Relaxed structures: amorphous SiO2/HfO2 with an oxide layer of 50% P and 50% Sn

Each slab has the added oxide between SiO2 below and HfO2 above. Learned potentials melted, quenched and relaxed it. DFT then relaxed only its middle, for up to 12 steps.

A slab (Hf24O114P4Si24Sn4), relaxed in r2SCAN:
170
Lattice="10.5 0 0 0 10.5 0 0 0 30" pbc="T T F"
O 7.371 4.934 5.383
O 4.651 5.591 5.355
O 1.428 1.684 5.63
O 9.384 2.866 5.625
O 2.756 3.813 5.591
O 6.246 7.569 5.57
O 9.777 0.232 5.895
Si 6.162 5.963 5.872
O 4.251 1.66 6.057
Si 10.389 1.69 6.199
O 6.855 2.518 6.235
Si 8.045 3.649 6.211
Si 3.29 5.213 6.174
O 2.093 6.323 6.186
O 6.211 10.37 6.196
Si 2.782 2.344 6.279
O 8.3 8.687 6.343
O 0.492 8.458 6.533
Si 6.706 8.83 6.516
Si 5.757 1.38 6.67
Si 9.676 9.382 6.778
Si 1.117 7.121 7.225
O 6.214 5.723 7.478
O 8.59 4.231 7.651
O 3.717 4.89 7.704
O 10.267 6.33 7.71
O 10.495 1.789 7.83
O 2.528 2.356 7.898
O 6.161 8.542 8.013
O 5.701 1.542 8.283
O 9.468 9.701 8.349
O 0.676 4.146 8.515
Si 9.78 4.975 8.477
Si 5.046 5.304 8.509
O 2.06 7.514 8.496
Si 1.121 2.605 8.672
O 5.363 3.995 9.417
O 4.874 6.674 9.398
Si 5.785 8.03 9.524
Si 5.8 2.45 9.605
O 9.16 5.15 9.927
Si 9.852 9.867 9.915
O 7.359 2.449 10.036
Si 1.563 7.979 9.98
O 0.939 9.48 9.98
O 1.351 2.335 10.24
O 5.046 9.32 10.204
O 9.427 0.84 10.436
O 0.507 6.876 10.406
O 6.975 7.597 10.568
O 4.945 1.552 10.683
O 9.149 8.862 10.965
Si 8.051 1.428 11.08
Si 10.123 5.731 11.091
Si 5.429 0.073 11.175
O 2.688 7.965 11.173
O 7.048 0.154 11.284
O 0.614 4.571 11.562
Si 8.174 7.78 11.637
Si 1.21 3.064 11.683
O 9.05 6.472 12.029
O 8.193 2.244 12.452
O 2.614 3.116 12.484
O 0.212 2.241 12.626
P 2.626 7.752 12.732
O 4.846 10.272 12.651
O 4.173 7.593 13.096
O 1.627 6.772 13.178
O 7.63 8.148 13.157
O 2.558 9.188 13.433
Si 9.39 2.711 13.453
Si 4.237 9.201 13.666
O 9.318 4.3 13.756
Si 2.601 3.216 14.112
O 4.012 3.783 14.633
P 8.273 8.134 14.604
O 1.422 4.154 14.68
O 2.315 1.728 14.793
O 9.319 1.861 14.792
O 9.359 7.066 14.773
O 8.83 9.535 14.765
Sn 10.467 5.387 14.976
O 4.9 9.251 15.101
O 7.137 7.834 15.593
O 6.469 4.79 15.778
Sn 9.57 0.461 16.067
O 1.382 6.521 16.139
O 3.971 6.054 16.315
Hf 4.741 4.074 16.408
O 4.498 2.002 16.613
O 9.536 4.603 16.644
Hf 5.341 7.95 16.611
O 0.28 9.424 16.649
Sn 2.329 1.823 16.738
O 7.85 0.685 16.917
P 2.679 6.769 16.87
O 3.235 8.19 16.874
O 0.236 1.892 17.114
Sn 7.604 4.999 17.335
Hf 6.052 1.029 17.382
O 2.557 3.717 17.381
O 6.602 3.149 17.894
O 6.298 6.542 17.929
O 5.659 9.488 17.897
P 0.028 8.887 18.083
O 2.606 0.644 18.237
O 9.67 7.603 18.18
Hf 10.185 3.477 18.394
O 2.531 6.277 18.352
O 4.733 4.551 18.686
O 9.584 9.975 18.66
O 1.361 8.675 18.785
O 8.844 5.117 18.974
O 5.8 1.141 19.328
O 8.888 2.399 19.331
Hf 2.673 4.283 19.355
O 1.194 2.817 19.547
Hf 5.68 3.137 19.81
Hf 5.529 6.302 19.925
O 4.326 7.914 19.909
Hf 9.012 6.867 20.036
Hf 5.536 9.575 19.979
Hf 2.281 1.109 20.105
O 0.944 5.347 20.075
Hf 9.089 0.665 20.166
O 3.705 2.703 20.215
Hf 1.918 7.186 20.223
O 7.147 7.595 20.212
O 6.765 4.721 20.551
O 0.459 0.249 20.687
O 3.683 5.487 20.705
O 7.389 10.231 20.675
O 3.799 10.351 20.673
O 0.12 7.747 20.754
O 2.049 1.182 22.279
O 5.544 1.18 22.273
O 9.053 1.183 22.271
O 2.05 6.43 22.276
O 5.547 6.431 22.276
O 9.05 6.434 22.273
O 2.047 3.908 22.469
O 5.544 3.91 22.465
O 9.046 3.912 22.466
O 2.05 9.157 22.467
O 5.546 9.159 22.471
O 9.049 9.163 22.468
Hf 0.296 5.028 22.759
Hf 3.796 5.029 22.761
Hf 7.296 5.028 22.759
Hf 0.3 10.279 22.76
Hf 3.797 10.278 22.765
Hf 7.297 10.277 22.759
Hf 2.047 2.444 23.861
Hf 5.545 2.443 23.855
Hf 9.047 2.442 23.854
Hf 2.047 7.693 23.859
Hf 5.547 7.692 23.86
Hf 9.048 7.695 23.856
O 0.297 1.154 24.231
O 3.798 1.155 24.233
O 7.298 1.153 24.224
O 0.298 6.405 24.227
O 3.797 6.403 24.231
O 7.299 6.404 24.228
O 0.295 3.595 24.285
O 3.797 3.596 24.287
O 7.294 3.593 24.28
O 0.298 8.846 24.285
O 3.796 8.845 24.291
O 7.297 8.844 24.284

A slab (Hf24O114P4Si24Sn4), relaxed in r2SCAN:
170
Lattice="10.5 0 0 0 10.5 0 0 0 30" pbc="T T F"
O 0.847 8.879 5.285
O 0.932 1.259 5.501
O 0.265 6.257 5.612
O 2.784 7.264 5.627
Si 1.23 7.497 6.055
Si 0.783 10.255 6.136
O 1.045 3.868 6.206
O 5.348 8.243 6.237
O 8.918 4.305 6.274
O 4.71 5.647 6.365
Si 10.377 4.962 6.519
Si 4.135 7.156 6.484
Si 1.398 2.364 6.63
O 9.794 10.191 6.733
O 8.168 1.87 6.856
O 2.973 2.084 6.931
O 4.761 0.127 7.022
O 6.418 3.913 7.052
Si 7.937 3.423 7.229
O 7.31 9.97 7.237
O 2.071 10.156 7.154
Si 5.804 9.42 7.306
Si 8.584 0.428 7.48
Si 3.33 0.616 7.561
Si 5.347 4.935 7.681
O 1.03 7.616 7.685
O 0.608 2.029 8.011
O 3.703 7.353 8.043
O 10.328 5.417 8.081
O 4.253 4.157 8.59
O 5.888 6.121 8.703
O 8.192 3.64 8.803
Si 0.256 6.779 8.85
O 5.713 8.797 8.809
O 9.165 0.664 9.001
Si 4.938 7.411 9.1
O 3.46 0.611 9.168
Si 0.912 2.601 9.531
O 1.988 3.796 9.481
O 9.375 7.46 9.471
Si 3.51 3.9 9.996
O 1.191 6.424 10.126
O 10.127 3.086 10.32
Si 8.715 3.786 10.302
Si 9.359 10.365 10.407
O 5.788 0.651 10.544
Si 4.205 0.999 10.542
O 1.54 1.531 10.492
O 4.282 7.463 10.536
O 0.263 9.511 10.481
O 4.112 2.596 10.734
O 8.939 5.301 10.676
O 7.955 9.612 10.725
Si 8.883 6.87 10.939
O 3.665 5.035 11.137
O 7.812 3.147 11.525
Si 6.646 10.201 11.517
O 7.42 7.055 11.565
Sn 1.592 10.481 11.585
O 3.522 0.069 11.703
O 9.486 0.838 11.706
Si 0.977 6.417 11.746
Si 3.831 6.511 11.746
O 10.082 7.259 12.007
O 5.789 8.94 12.029
O 2.391 7.066 12.306
O 0.751 5.019 12.5
Si 6.35 7.564 12.669
O 5.054 6.58 12.821
O 7.048 0.442 12.908
Si 8.036 3.255 13.122
O 0.944 0.594 13.312
Si 9.831 0.777 13.297
O 8.668 4.651 13.597
O 9.062 2.164 13.83
O 6.512 3.132 13.802
O 7.066 7.924 14.072
O 9.234 10.128 14.244
Sn 10.497 4.815 14.327
Hf 7.281 9.837 14.527
O 5.151 9.985 14.758
O 4.662 4.392 14.929
O 1.795 4.513 14.919
O 4.686 1.931 15.012
P 5.614 3.201 15.043
O 0.521 1.976 15.608
O 2.917 0.358 15.686
P 4.434 0.449 15.65
O 9.658 6.163 15.724
O 9.326 3.832 16.224
Sn 3.207 4.838 16.243
O 7.643 0.388 16.285
O 6.403 3.228 16.316
O 2.581 6.726 16.295
Hf 9.355 1.645 16.599
P 9.08 5.245 16.806
Sn 1.765 1.41 17.01
O 4.96 0.394 17.055
O 7.66 5.452 17.316
O 2.322 3.456 17.38
O 0.143 0.207 17.462
O 0.939 8.093 17.628
P 2.26 7.381 17.653
O 4.594 5.056 17.925
O 7.994 2.194 18.097
O 9.942 5.456 18.129
O 3.482 8.179 18.065
Hf 6.676 0.537 18.185
Hf 6.372 3.964 18.338
O 10.452 2.551 18.368
O 8.564 9.48 18.622
O 2.729 1.206 18.71
O 5.473 2.231 18.676
O 2.13 6.135 18.678
Hf 0.974 4.167 18.863
Hf 0.133 9.416 19.092
O 5.931 9.399 19.134
O 7.75 4.132 19.78
Hf 8.96 2.178 19.942
Hf 3.858 2.288 19.896
Hf 3.833 5.64 19.867
O 1.926 9.325 19.861
Hf 3.855 9.263 19.851
Hf 8.781 5.922 20.007
O 2.536 3.985 20.085
O 7.283 7.106 20.097
O 7.469 0.773 20.158
Hf 7.607 9.077 20.243
O 5.076 4.136 20.335
O 9.968 7.635 20.309
O 10.179 0.566 20.389
O 4.574 0.551 20.544
O 10.213 4.11 20.456
O 4.517 7.439 20.461
O 3.643 2.293 22.072
O 8.89 2.291 22.069
O 3.638 5.784 22.074
O 8.887 5.784 22.076
O 3.641 9.284 22.075
O 8.89 9.281 22.074
O 0.916 2.287 22.269
O 6.167 2.286 22.264
O 0.913 5.786 22.277
O 6.164 5.785 22.271
O 0.915 9.284 22.272
O 6.165 9.285 22.269
Hf 5.053 0.536 22.558
Hf 10.304 0.536 22.556
Hf 5.05 4.035 22.557
Hf 10.3 4.035 22.561
Hf 5.05 7.533 22.558
Hf 10.301 7.535 22.564
Hf 2.388 2.286 23.656
Hf 7.637 2.286 23.653
Hf 2.387 5.784 23.661
Hf 7.635 5.784 23.659
Hf 2.386 9.284 23.659
Hf 7.636 9.284 23.657
O 3.681 0.538 24.028
O 8.929 0.538 24.023
O 3.679 4.035 24.03
O 8.929 4.034 24.033
O 3.678 7.534 24.029
O 8.928 7.535 24.034
O 1.24 0.536 24.082
O 6.49 0.537 24.082
O 1.238 4.034 24.088
O 6.488 4.034 24.082
O 1.238 7.537 24.092
O 6.487 7.536 24.085
